Relaxed structures from a DFT study of the gas-phase protolysis ZrF4 + HCl → ZrClF3 + HF

They can include metastable forms and fragments. Learned potentials proposed many of the starting structures.

The products' complex (1 Cl, 4 F, 1 H and 1 Zr atoms, singlet), relaxed in ωB97X-D3(BJ):
7
pbc="F F F"
Zr 0.649 -0.13 0.149
F 0.979 -0.568 -1.664
F 2.377 0.256 0.806
F -1.666 -0.389 -0.639
F 0.113 -1.598 1.218
Cl -0.475 1.952 0.554
H -1.977 0.477 -0.424
